Relaxed structures from a DFT study of the Si vacancy at the Si core of the basal 30° Shockley partial in SiC (P63mc)

They can include metastable forms and reference structures, such as a clean host or a free molecule. Learned potentials proposed many of the starting structures, and made any amorphous part.

The defect in the perfect supercell (C448Si447, charge +1, net moment 1 μB), relaxed in r2SCAN:
895
Lattice="18.6574 -20.1532 -1.5388 18.6574 20.1532 1.5388 0 0 12.3107" pbc="T T T"
Si 17.761 -17.603 0
C 17.77 -15.723 0
Si 15.989 -15.104 0
Si 21.325 -15.098 0
C 15.991 -13.22 0
C 21.323 -13.217 0
Si 14.213 -12.591 0
Si 19.546 -12.585 0
Si 24.878 -12.591 0
C 14.214 -10.698 0
C 19.546 -10.694 0
C 24.878 -10.698 0
Si 10.659 -10.077 0
Si 15.99 -10.072 0
Si 21.324 -10.071 0
Si 26.655 -10.075 0
C 10.657 -8.188 0
C 15.99 -8.185 0
C 21.324 -8.184 0
C 26.657 -8.187 0
Si 7.101 -7.56 0.001
Si 12.434 -7.556 0
Si 17.767 -7.553 0
Si 23.102 -7.554 0
Si 28.434 -7.557 0
C 7.093 -5.661 0.001
C 12.43 -5.662 0
C 17.766 -5.66 0
C 23.102 -5.661 0
C 28.437 -5.662 0
Si 5.313 -5.044 0.003
Si 10.652 -5.039 0.001
Si 15.988 -5.038 0
Si 21.324 -5.037 0
Si 26.659 -5.039 0
Si 31.991 -5.043 0.001
C 5.272 -3.15 0.02
C 10.646 -3.15 0.001
C 26.662 -3.15 -0.001
C 32 -3.152 0.002
C 15.986 -3.15 0
C 21.324 -3.15 0
Si 3.473 -2.534 0.025
Si 8.868 -2.521 0.002
Si 14.208 -2.52 0
Si 19.546 -2.519 0
Si 24.882 -2.52 0
Si 30.219 -2.521 0
C 3.497 -0.628 0.018
C 8.87 -0.626 0.002
C 14.209 -0.625 0
C 19.546 -0.626 0
C 24.883 -0.626 0
C 30.221 -0.625 0
C 35.584 -0.628 0.033
Si 5.312 0.002 0.011
Si 10.652 -0.002 0
Si 15.988 -0.003 0
Si 21.325 -0.003 0
Si 26.66 -0.002 0
Si 31.994 0 0.002
Si 18.66 -20.091 1.544
C 18.665 -18.236 1.53
Si 20.44 -17.601 1.548
C 15.107 -15.736 1.539
C 20.435 -15.721 1.54
Si 18.658 -15.099 1.54
C 13.327 -13.225 1.539
C 18.657 -13.217 1.539
C 23.987 -13.222 1.539
Si 16.879 -12.587 1.539
Si 22.213 -12.587 1.54
C 11.548 -10.7 1.539
C 16.88 -10.696 1.539
C 22.212 -10.695 1.539
Si 13.324 -10.075 1.539
Si 18.657 -10.07 1.539
Si 23.99 -10.072 1.539
C 7.991 -8.189 1.539
C 13.323 -8.187 1.539
C 18.656 -8.184 1.539
C 23.99 -8.186 1.539
C 29.322 -8.189 1.539
Si 9.767 -7.558 1.539
Si 15.1 -7.555 1.539
Si 20.434 -7.553 1.539
Si 25.768 -7.555 1.539
C 9.761 -5.662 1.539
C 15.098 -5.661 1.539
C 20.434 -5.66 1.539
C 25.77 -5.661 1.539
C 31.103 -5.664 1.539
Si 7.984 -5.04 1.539
Si 13.32 -5.038 1.539
Si 18.656 -5.037 1.539
Si 23.991 -5.038 1.539
Si 29.325 -5.04 1.539
C 29.331 -3.151 1.539
C 7.971 -3.15 1.539
C 13.317 -3.15 1.539
C 18.656 -3.15 1.539
C 23.993 -3.15 1.539
Si 6.19 -2.524 1.539
Si 11.539 -2.52 1.539
Si 16.877 -2.519 1.539
Si 22.214 -2.519 1.539
Si 27.55 -2.52 1.539
Si 32.885 -2.523 1.539
C 6.198 -0.626 1.539
C 11.54 -0.625 1.539
C 16.878 -0.626 1.539
C 22.215 -0.626 1.539
C 27.552 -0.626 1.539
C 32.89 -0.625 1.539
Si 7.985 -0.001 1.539
Si 13.32 -0.002 1.539
Si 18.656 -0.003 1.539
Si 23.992 -0.003 1.539
Si 29.327 -0.002 1.539
Si 34.654 0.01 1.539
Si 2.659 0.062 1.539
C 2.652 1.918 1.539
C 7.986 1.887 1.539
C 13.321 1.886 1.539
C 18.656 1.885 1.539
C 23.992 1.885 1.539
C 29.325 1.887 1.539
C 34.657 1.895 1.539
Si 4.448 2.533 1.539
Si 9.768 2.518 1.539
Si 15.1 2.516 1.539
Si 20.434 2.515 1.539
Si 25.768 2.516 1.539
Si 31.099 2.521 1.539
C 4.44 4.421 1.539
C 9.768 4.413 1.539
C 15.1 4.41 1.539
C 20.434 4.409 1.539
C 25.768 4.411 1.539
C 31.099 4.414 1.539
Si 7.994 5.039 1.539
Si 13.324 5.035 1.539
Si 18.656 5.031 1.538
Si 23.989 5.033 1.539
Si 29.319 5.038 1.539
C 7.995 6.927 1.539
C 13.325 6.923 1.538
C 18.657 6.92 1.538
C 23.989 6.921 1.539
C 29.319 6.926 1.539
Si 16.88 7.55 1.538
Si 22.212 7.549 1.538
Si 11.55 7.556 1.539
Si 27.541 7.556 1.539
C 16.88 9.444 1.539
C 22.211 9.443 1.538
C 11.55 9.451 1.539
C 27.54 9.451 1.539
Si 13.328 10.072 1.539
Si 18.657 10.061 1.538
Si 23.987 10.069 1.539
C 18.658 11.949 1.539
C 13.33 11.962 1.539
C 23.984 11.959 1.539
Si 15.106 12.588 1.539
Si 20.436 12.571 1.537
C 15.111 14.485 1.539
C 20.437 14.462 1.535
Si 18.671 15.082 1.558
Si 16.946 17.619 1.591
C 18.764 16.993 1.718
C 35.584 -0.628 3.044
Si 17.768 -17.62 3.086
C 17.772 -15.732 3.078
Si 15.991 -15.108 3.078
Si 21.326 -15.102 3.081
C 15.993 -13.223 3.078
C 21.323 -13.219 3.079
Si 14.214 -12.592 3.078
Si 19.546 -12.586 3.079
Si 24.878 -12.591 3.078
C 14.214 -10.699 3.078
C 19.546 -10.695 3.078
C 24.878 -10.698 3.078
Si 10.659 -10.077 3.078
Si 15.99 -10.073 3.078
Si 21.324 -10.071 3.078
Si 26.656 -10.075 3.078
C 10.657 -8.188 3.078
C 15.99 -8.186 3.078
C 21.323 -8.185 3.078
C 26.657 -8.187 3.078
Si 7.101 -7.56 3.077
Si 12.434 -7.556 3.078
Si 17.767 -7.554 3.078
Si 23.101 -7.554 3.078
Si 28.434 -7.557 3.078
C 7.093 -5.662 3.077
C 12.43 -5.662 3.078
C 17.766 -5.66 3.078
C 23.102 -5.661 3.078
C 28.437 -5.662 3.078
Si 5.313 -5.045 3.075
Si 10.652 -5.039 3.077
Si 15.988 -5.038 3.078
Si 21.323 -5.037 3.078
Si 26.659 -5.039 3.078
Si 31.991 -5.043 3.077
C 5.272 -3.15 3.058
C 10.646 -3.15 3.077
C 26.662 -3.15 3.078
C 32 -3.152 3.076
C 15.986 -3.15 3.078
C 21.324 -3.15 3.078
Si 3.473 -2.534 3.053
Si 8.868 -2.521 3.076
Si 14.208 -2.52 3.078
Si 19.546 -2.519 3.078
Si 24.882 -2.52 3.078
Si 30.219 -2.521 3.078
C 3.497 -0.628 3.061
C 8.87 -0.626 3.076
C 14.209 -0.625 3.078
C 19.546 -0.626 3.078
C 24.883 -0.626 3.078
C 30.221 -0.625 3.077
Si 5.312 0.002 3.067
Si 10.652 -0.002 3.077
Si 15.988 -0.003 3.078
Si 21.325 -0.003 3.078
Si 26.66 -0.002 3.078
Si 31.994 0 3.076
C 5.317 1.888 3.076
C 10.653 1.886 3.078
C 15.988 1.885 3.078
C 21.324 1.885 3.078
C 26.659 1.886 3.078
C 31.992 1.888 3.077
Si 7.103 2.52 3.078
Si 12.433 2.517 3.078
Si 17.767 2.515 3.078
Si 23.101 2.515 3.078
Si 28.434 2.518 3.078
Si 33.762 2.526 3.078
C 7.103 4.414 3.078
C 12.434 4.412 3.078
C 17.767 4.409 3.078
C 23.101 4.409 3.078
C 28.433 4.412 3.078
Si 5.332 5.045 3.079
Si 10.659 5.037 3.078
Si 15.99 5.032 3.078
Si 21.323 5.031 3.078
Si 26.655 5.035 3.078
Si 31.984 5.041 3.078
C 10.66 6.925 3.078
C 15.991 6.921 3.078
C 21.323 6.919 3.078
C 26.654 6.924 3.078
Si 19.546 7.547 3.078
Si 8.885 7.558 3.078
Si 14.214 7.552 3.078
Si 24.877 7.552 3.078
Si 30.206 7.559 3.078
C 14.214 9.447 3.078
C 19.546 9.441 3.078
C 24.875 9.448 3.078
C 8.885 9.453 3.078
Si 10.663 10.075 3.078
Si 15.991 10.065 3.078
Si 21.323 10.061 3.078
Si 26.651 10.074 3.078
C 21.322 11.948 3.078
C 15.992 11.954 3.078
Si 12.442 12.593 3.078
Si 17.768 12.572 3.078
Si 23.094 12.585 3.078
C 17.769 14.462 3.078
C 23.085 14.486 3.078
Si 15.998 15.099 3.078
Si 21.299 15.081 3.078
C 16.002 16.994 3.078
C 21.11 16.992 3.078
C 19.547 17.181 3.078
C 18.764 16.993 4.437
C 18.663 -18.266 4.612
Si 20.437 -17.625 4.619
C 15.108 -15.74 4.616
C 20.436 -15.734 4.617
Si 18.66 -15.107 4.618
C 13.328 -13.227 4.617
C 18.658 -13.222 4.617
C 23.988 -13.223 4.617
Si 16.88 -12.59 4.617
Si 22.213 -12.588 4.617
C 11.549 -10.701 4.616
C 16.88 -10.698 4.617
C 22.212 -10.696 4.617
Si 13.325 -10.075 4.617
Si 18.657 -10.071 4.617
Si 23.99 -10.073 4.617
C 7.991 -8.19 4.616
C 13.323 -8.187 4.617
C 18.656 -8.185 4.617
C 23.99 -8.186 4.617
C 29.323 -8.188 4.617
Si 9.768 -7.558 4.616
Si 15.1 -7.555 4.617
Si 20.434 -7.553 4.617
Si 25.768 -7.556 4.617
C 9.762 -5.662 4.616
C 15.098 -5.661 4.616
C 20.434 -5.66 4.616
C 25.77 -5.661 4.617
C 31.104 -5.663 4.617
Si 7.984 -5.041 4.615
Si 13.32 -5.038 4.616
Si 18.655 -5.037 4.617
Si 23.991 -5.038 4.617
Si 29.326 -5.04 4.617
C 7.969 -3.15 4.609
C 13.317 -3.15 4.616
C 29.332 -3.151 4.616
C 18.655 -3.15 4.616
C 23.994 -3.15 4.617
Si 6.186 -2.524 4.606
Si 11.539 -2.52 4.616
Si 16.877 -2.52 4.617
Si 22.214 -2.519 4.617
Si 27.552 -2.52 4.617
Si 32.905 -2.523 4.601
C 0.897 -0.628 4.574
C 6.191 -0.627 4.607
C 11.539 -0.625 4.616
C 16.877 -0.626 4.617
C 22.215 -0.626 4.617
C 27.553 -0.626 4.616
C 32.9 -0.626 4.606
Si 2.663 0.01 4.619
Si 7.981 -0.002 4.612
Si 13.32 -0.002 4.616
Si 18.656 -0.003 4.617
Si 23.993 -0.003 4.617
Si 29.328 -0.002 4.616
Si 34.671 0.001 4.613
C 2.663 1.895 4.615
C 7.986 1.886 4.615
C 13.321 1.886 4.617
C 18.656 1.885 4.617
C 23.992 1.885 4.617
C 29.326 1.886 4.616
C 34.661 1.888 4.611
Si 4.442 2.527 4.619
Si 9.767 2.518 4.616
Si 15.1 2.516 4.617
Si 20.434 2.515 4.617
Si 25.768 2.516 4.617
Si 31.1 2.519 4.616
C 4.441 4.419 4.617
C 9.768 4.412 4.616
C 15.1 4.41 4.617
C 20.434 4.409 4.617
C 25.768 4.411 4.617
C 31.099 4.413 4.617
Si 7.995 5.039 4.617
Si 13.324 5.035 4.617
Si 18.656 5.031 4.617
Si 23.989 5.033 4.617
Si 29.32 5.037 4.617
C 7.995 6.927 4.616
C 13.325 6.923 4.617
C 18.657 6.92 4.617
C 23.989 6.921 4.617
C 29.32 6.925 4.617
Si 16.88 7.55 4.617
Si 22.212 7.549 4.617
Si 11.55 7.556 4.617
Si 27.541 7.556 4.617
C 16.88 9.444 4.617
C 22.211 9.443 4.617
C 11.55 9.451 4.617
C 27.54 9.451 4.616
Si 13.328 10.072 4.617
Si 18.657 10.061 4.617
Si 23.987 10.069 4.616
C 18.658 11.949 4.617
C 13.33 11.962 4.617
C 23.984 11.959 4.616
Si 15.106 12.588 4.616
Si 20.436 12.571 4.618
C 15.111 14.485 4.616
C 20.437 14.461 4.62
Si 18.671 15.082 4.598
Si 16.946 17.619 4.564
C 32.013 -3.149 6.148
C 35.549 -0.627 6.15
Si -0.002 0.001 6.148
C 17.78 14.488 6.148
Si 16.008 15.11 6.147
C 16.045 17.004 6.125
Si 19.562 17.619 6.085
Si 17.772 -17.632 6.155
C 17.773 -15.739 6.155
Si 15.994 -15.112 6.155
Si 21.325 -15.107 6.155
C 15.993 -13.226 6.155
C 21.323 -13.222 6.155
Si 14.215 -12.593 6.155
Si 19.547 -12.588 6.155
Si 24.878 -12.591 6.155
C 14.214 -10.7 6.155
C 19.546 -10.696 6.155
C 24.878 -10.698 6.155
Si 10.659 -10.077 6.155
Si 15.99 -10.073 6.155
Si 21.324 -10.071 6.155
Si 26.656 -10.075 6.155
C 10.657 -8.188 6.155
C 15.989 -8.186 6.155
C 21.323 -8.185 6.155
C 26.657 -8.187 6.155
Si 7.104 -7.561 6.155
Si 12.434 -7.556 6.155
Si 17.767 -7.554 6.155
Si 23.101 -7.554 6.155
Si 28.435 -7.557 6.156
C 7.101 -5.665 6.155
C 12.43 -5.662 6.155
C 17.765 -5.661 6.155
C 23.102 -5.661 6.155
C 28.438 -5.662 6.156
Si 5.326 -5.045 6.155
Si 10.652 -5.04 6.155
Si 15.987 -5.037 6.155
Si 21.323 -5.037 6.155
Si 26.66 -5.039 6.156
Si 31.997 -5.04 6.153
C 5.318 -3.153 6.154
C 10.645 -3.15 6.153
C 26.664 -3.15 6.156
C 15.986 -3.15 6.155
C 21.324 -3.15 6.155
Si 3.546 -2.525 6.153
Si 8.866 -2.521 6.152
Si 14.207 -2.52 6.155
Si 19.546 -2.519 6.155
Si 24.884 -2.52 6.156
Si 30.227 -2.521 6.151
C 3.543 -0.625 6.152
C 8.867 -0.626 6.152
C 14.208 -0.626 6.156
C 19.546 -0.626 6.155
C 24.884 -0.626 6.155
C 30.225 -0.626 6.152
Si 5.322 0.001 6.155
Si 10.65 -0.002 6.154
Si 15.988 -0.003 6.155
Si 21.325 -0.003 6.155
Si 26.662 -0.003 6.156
Si 32.001 -0.002 6.152
C 5.325 1.889 6.155
C 10.653 1.886 6.155
C 15.988 1.885 6.155
C 21.324 1.885 6.155
C 26.66 1.886 6.155
C 31.994 1.886 6.153
Si 7.104 2.521 6.156
Si 12.433 2.517 6.155
Si 17.767 2.515 6.155
Si 23.101 2.515 6.155
Si 28.435 2.517 6.155
Si 33.766 2.52 6.155
C 7.105 4.415 6.155
C 12.434 4.411 6.155
C 17.767 4.409 6.155
C 23.101 4.41 6.155
C 28.434 4.412 6.155
Si 5.332 5.044 6.156
Si 10.659 5.037 6.155
Si 15.99 5.033 6.156
Si 21.323 5.031 6.155
Si 26.655 5.035 6.155
Si 31.985 5.039 6.155
C 10.66 6.925 6.155
C 15.991 6.922 6.156
C 21.323 6.92 6.156
C 26.655 6.924 6.155
Si 19.546 7.549 6.156
Si 8.885 7.559 6.155
Si 14.215 7.554 6.155
Si 24.877 7.553 6.155
Si 30.207 7.558 6.155
C 14.216 9.45 6.155
C 19.546 9.444 6.157
C 24.876 9.448 6.155
C 8.886 9.453 6.155
Si 10.664 10.076 6.155
Si 15.993 10.07 6.155
Si 21.323 10.064 6.157
Si 26.652 10.073 6.155
C 15.996 11.961 6.155
C 21.323 11.952 6.158
Si 12.443 12.594 6.155
Si 17.773 12.586 6.153
Si 23.098 12.586 6.156
C 23.095 14.483 6.156
Si 21.322 15.097 6.155
C 21.319 16.992 6.155
C 18.663 -18.266 7.698
Si 20.437 -17.625 7.692
C 15.108 -15.74 7.695
C 20.436 -15.734 7.694
Si 18.66 -15.107 7.692
C 13.328 -13.227 7.694
C 18.658 -13.222 7.694
C 23.988 -13.223 7.694
Si 16.88 -12.59 7.694
Si 22.213 -12.588 7.693
C 11.548 -10.701 7.694
C 16.88 -10.698 7.694
C 22.212 -10.696 7.694
Si 13.324 -10.075 7.694
Si 18.657 -10.071 7.694
Si 23.99 -10.073 7.694
C 7.993 -8.191 7.694
C 13.323 -8.187 7.694
C 18.656 -8.185 7.694
C 23.991 -8.186 7.694
C 29.324 -8.187 7.694
Si 9.769 -7.559 7.694
Si 15.1 -7.555 7.694
Si 20.434 -7.553 7.694
Si 25.768 -7.556 7.694
C 9.765 -5.663 7.694
C 15.097 -5.661 7.694
C 20.433 -5.66 7.694
C 25.77 -5.661 7.694
C 31.109 -5.66 7.694
Si 7.989 -5.042 7.694
Si 13.319 -5.038 7.694
Si 18.655 -5.037 7.694
Si 23.991 -5.038 7.694
Si 29.329 -5.039 7.694
C 7.982 -3.152 7.694
C 13.315 -3.15 7.694
C 23.994 -3.15 7.694
C 18.655 -3.15 7.694
C 29.34 -3.149 7.694
Si 6.208 -2.523 7.694
Si 11.536 -2.52 7.694
Si 16.877 -2.519 7.694
Si 22.214 -2.519 7.694
Si 27.556 -2.52 7.694
Si 32.892 -2.521 7.694
C 0.89 -0.627 7.694
C 6.205 -0.626 7.694
C 11.537 -0.626 7.694
C 16.877 -0.626 7.694
C 22.215 -0.626 7.694
C 27.556 -0.626 7.694
C 32.888 -0.626 7.694
Si 2.664 0.002 7.694
Si 7.986 -0.001 7.694
Si 13.318 -0.003 7.694
Si 18.656 -0.003 7.694
Si 23.993 -0.003 7.694
Si 29.333 -0.003 7.694
Si 34.658 -0.001 7.694
C 2.664 1.89 7.694
C 7.989 1.887 7.694
C 13.32 1.886 7.694
C 18.656 1.885 7.694
C 23.992 1.885 7.694
C 29.328 1.886 7.694
C 34.658 1.887 7.694
Si 4.442 2.524 7.694
Si 9.768 2.519 7.694
Si 15.099 2.516 7.694
Si 20.434 2.515 7.694
Si 25.768 2.516 7.694
Si 31.102 2.517 7.694
C 4.441 4.417 7.694
C 9.769 4.413 7.694
C 15.1 4.411 7.694
C 20.434 4.409 7.694
C 25.768 4.411 7.694
C 31.101 4.412 7.694
Si 7.995 5.04 7.694
Si 13.324 5.035 7.694
Si 18.656 5.032 7.694
Si 23.989 5.033 7.694
Si 29.321 5.037 7.694
C 7.995 6.927 7.694
C 13.326 6.924 7.694
C 18.657 6.921 7.694
C 23.989 6.921 7.694
C 29.32 6.925 7.694
Si 22.212 7.55 7.694
Si 11.55 7.557 7.694
Si 16.88 7.552 7.694
Si 27.542 7.555 7.694
C 16.881 9.448 7.694
C 22.212 9.444 7.695
C 11.552 9.452 7.694
C 27.541 9.45 7.694
Si 13.329 10.075 7.694
Si 18.658 10.069 7.694
Si 23.988 10.069 7.694
C 13.332 11.965 7.694
C 18.659 11.96 7.694
C 23.986 11.959 7.694
Si 15.11 12.595 7.693
Si 20.436 12.585 7.695
C 15.118 14.494 7.691
C 20.437 14.483 7.694
Si 18.666 15.109 7.687
C 18.67 17.004 7.659
Si 16.898 17.629 7.683
Si 17.768 -17.62 9.225
C 17.772 -15.732 9.233
Si 15.991 -15.108 9.233
Si 21.326 -15.102 9.229
C 15.993 -13.223 9.233
C 21.323 -13.219 9.232
Si 14.214 -12.592 9.233
Si 19.546 -12.586 9.232
Si 24.878 -12.591 9.232
C 14.214 -10.699 9.233
C 19.546 -10.695 9.233
C 24.878 -10.698 9.233
Si 10.659 -10.077 9.233
Si 15.99 -10.073 9.233
Si 21.324 -10.071 9.232
Si 26.656 -10.075 9.233
C 10.657 -8.188 9.233
C 15.989 -8.186 9.233
C 21.323 -8.185 9.233
C 26.657 -8.187 9.233
Si 7.104 -7.561 9.233
Si 12.434 -7.556 9.233
Si 17.767 -7.554 9.233
Si 23.101 -7.554 9.233
Si 28.435 -7.557 9.233
C 7.101 -5.665 9.233
C 12.43 -5.662 9.233
C 17.765 -5.66 9.233
C 23.102 -5.661 9.233
C 28.438 -5.662 9.232
Si 5.326 -5.045 9.233
Si 10.652 -5.04 9.234
Si 15.987 -5.037 9.233
Si 21.323 -5.037 9.233
Si 26.66 -5.039 9.232
Si 31.997 -5.04 9.235
C 5.317 -3.153 9.235
C 10.645 -3.15 9.236
C 26.664 -3.15 9.232
C 15.986 -3.15 9.233
C 21.324 -3.15 9.233
C 32.013 -3.149 9.24
Si 3.546 -2.525 9.235
Si 8.866 -2.521 9.237
Si 14.207 -2.52 9.233
Si 19.546 -2.519 9.233
Si 24.884 -2.52 9.232
Si 30.227 -2.521 9.237
C 3.543 -0.625 9.237
C 8.867 -0.626 9.236
C 14.208 -0.626 9.233
C 19.546 -0.626 9.233
C 24.884 -0.626 9.232
C 30.225 -0.626 9.236
C 35.549 -0.627 9.238
Si -0.002 0.001 9.24
Si 5.322 0.001 9.234
Si 10.65 -0.002 9.235
Si 15.988 -0.003 9.233
Si 21.325 -0.003 9.233
Si 26.662 -0.003 9.232
Si 32 -0.002 9.236
C 5.325 1.889 9.233
C 10.653 1.886 9.234
C 15.988 1.885 9.233
C 21.324 1.885 9.233
C 26.66 1.886 9.233
C 31.994 1.886 9.235
Si 7.104 2.521 9.233
Si 12.433 2.517 9.233
Si 17.767 2.515 9.233
Si 23.101 2.515 9.233
Si 28.435 2.517 9.233
Si 33.766 2.52 9.233
C 7.105 4.415 9.233
C 12.434 4.412 9.233
C 17.767 4.41 9.233
C 23.101 4.41 9.233
C 28.434 4.412 9.233
Si 5.332 5.044 9.232
Si 10.659 5.037 9.233
Si 15.99 5.033 9.233
Si 21.322 5.032 9.233
Si 26.655 5.035 9.233
Si 31.985 5.039 9.233
C 10.66 6.926 9.233
C 15.991 6.923 9.233
C 21.323 6.92 9.233
C 26.655 6.924 9.233
Si 8.885 7.559 9.233
Si 14.215 7.555 9.233
Si 19.546 7.551 9.233
Si 24.877 7.552 9.233
Si 30.207 7.558 9.233
C 19.546 9.447 9.233
C 24.876 9.448 9.233
C 8.886 9.453 9.233
C 14.217 9.451 9.233
Si 10.664 10.076 9.233
Si 15.994 10.073 9.233
Si 21.323 10.067 9.233
Si 26.652 10.073 9.233
C 15.997 11.966 9.233
C 21.323 11.957 9.233
Si 12.445 12.596 9.233
Si 17.774 12.593 9.233
Si 23.099 12.588 9.233
C 17.78 14.494 9.233
C 23.097 14.485 9.233
Si 16.004 15.113 9.233
Si 21.324 15.105 9.233
C 16.015 17.005 9.233
C 21.32 16.998 9.233
Si 19.552 17.627 9.233
Si 18.659 -20.091 10.765
C 18.665 -18.236 10.78
Si 20.44 -17.601 10.763
C 15.107 -15.736 10.772
C 20.435 -15.721 10.771
Si 18.658 -15.099 10.77
C 13.327 -13.225 10.772
C 18.657 -13.217 10.771
C 23.988 -13.222 10.772
Si 16.879 -12.587 10.771
Si 22.213 -12.587 10.771
C 11.548 -10.7 10.772
C 16.88 -10.696 10.772
C 22.212 -10.695 10.771
Si 13.324 -10.075 10.772
Si 18.657 -10.07 10.771
Si 23.99 -10.072 10.771
C 7.991 -8.19 10.773
C 13.323 -8.187 10.772
C 18.656 -8.184 10.772
C 23.991 -8.185 10.772
C 29.323 -8.188 10.772
Si 9.768 -7.558 10.772
Si 15.1 -7.555 10.772
Si 20.434 -7.553 10.772
Si 25.768 -7.555 10.771
C 9.762 -5.662 10.773
C 15.098 -5.661 10.772
C 20.434 -5.66 10.772
C 25.77 -5.661 10.771
C 31.104 -5.663 10.772
Si 7.984 -5.041 10.774
Si 13.32 -5.038 10.772
Si 18.655 -5.037 10.772
Si 23.992 -5.038 10.771
Si 29.326 -5.04 10.772
C 7.969 -3.15 10.779
C 13.317 -3.15 10.772
C 29.332 -3.151 10.772
C 18.655 -3.15 10.772
C 23.994 -3.15 10.771
Si 6.186 -2.523 10.783
Si 11.539 -2.52 10.773
Si 16.877 -2.52 10.772
Si 22.214 -2.519 10.771
Si 27.552 -2.52 10.771
Si 32.905 -2.523 10.787
C 0.897 -0.628 10.814
C 6.191 -0.626 10.781
C 11.539 -0.625 10.772
C 16.877 -0.626 10.772
C 22.215 -0.626 10.771
C 27.553 -0.626 10.772
C 32.9 -0.626 10.782
Si 2.663 0.01 10.769
Si 7.981 -0.002 10.777
Si 13.32 -0.002 10.772
Si 18.656 -0.003 10.772
Si 23.993 -0.003 10.771
Si 29.328 -0.002 10.772
Si 34.671 0.001 10.775
C 2.663 1.895 10.773
C 7.986 1.886 10.773
C 13.321 1.886 10.772
C 18.656 1.885 10.772
C 23.992 1.885 10.771
C 29.326 1.886 10.772
C 34.661 1.888 10.777
Si 4.442 2.527 10.769
Si 9.767 2.518 10.772
Si 15.1 2.516 10.772
Si 20.434 2.515 10.772
Si 25.768 2.516 10.771
Si 31.1 2.519 10.772
C 4.441 4.419 10.771
C 9.768 4.412 10.772
C 15.1 4.411 10.772
C 20.434 4.409 10.772
C 25.768 4.411 10.772
C 31.099 4.413 10.772
Si 7.995 5.039 10.771
Si 13.324 5.035 10.772
Si 18.656 5.032 10.771
Si 23.989 5.033 10.772
Si 29.32 5.037 10.772
C 7.995 6.927 10.772
C 13.326 6.924 10.772
C 18.657 6.921 10.771
C 23.989 6.921 10.772
C 29.32 6.925 10.772
Si 22.212 7.55 10.771
Si 11.55 7.557 10.772
Si 16.88 7.552 10.771
Si 27.542 7.556 10.772
C 16.881 9.448 10.771
C 22.212 9.444 10.771
C 11.552 9.452 10.772
C 27.541 9.451 10.772
Si 13.329 10.075 10.772
Si 18.658 10.069 10.772
Si 23.988 10.069 10.771
C 13.332 11.965 10.772
C 18.659 11.96 10.772
C 23.986 11.959 10.772
Si 15.11 12.595 10.773
Si 20.436 12.585 10.771
C 15.118 14.494 10.775
C 20.437 14.483 10.772
Si 18.666 15.109 10.779
C 18.67 17.004 10.807
Si 16.898 17.629 10.783
C 5.317 1.888 12.313
C 10.653 1.886 12.311
C 15.988 1.885 12.311
C 21.324 1.885 12.31
C 26.659 1.886 12.31
C 31.992 1.888 12.311
Si 7.103 2.52 12.311
Si 12.433 2.517 12.311
Si 17.767 2.515 12.31
Si 23.101 2.515 12.31
Si 28.434 2.518 12.31
Si 33.762 2.526 12.311
C 7.103 4.414 12.311
C 12.434 4.412 12.311
C 17.767 4.41 12.31
C 23.101 4.41 12.31
C 28.433 4.412 12.311
Si 5.332 5.045 12.309
Si 10.659 5.037 12.311
Si 15.99 5.033 12.31
Si 21.323 5.031 12.31
Si 26.655 5.035 12.311
Si 31.984 5.041 12.31
C 10.66 6.925 12.31
C 15.991 6.922 12.31
C 21.323 6.92 12.31
C 26.654 6.924 12.311
Si 19.546 7.549 12.31
Si 8.885 7.559 12.311
Si 14.215 7.554 12.31
Si 24.877 7.553 12.311
Si 30.206 7.559 12.311
C 14.216 9.45 12.31
C 19.546 9.444 12.309
C 24.876 9.448 12.311
C 8.886 9.453 12.311
Si 10.663 10.076 12.31
Si 15.993 10.07 12.311
Si 21.323 10.064 12.309
Si 26.651 10.074 12.311
C 15.996 11.961 12.311
C 21.323 11.952 12.308
Si 12.443 12.594 12.31
Si 17.773 12.586 12.313
Si 23.098 12.586 12.31
C 17.78 14.488 12.318
C 23.095 14.483 12.31
Si 16.008 15.11 12.319
Si 21.322 15.097 12.311
C 16.045 17.004 12.34
C 21.319 16.992 12.311
Si 19.562 17.619 12.38
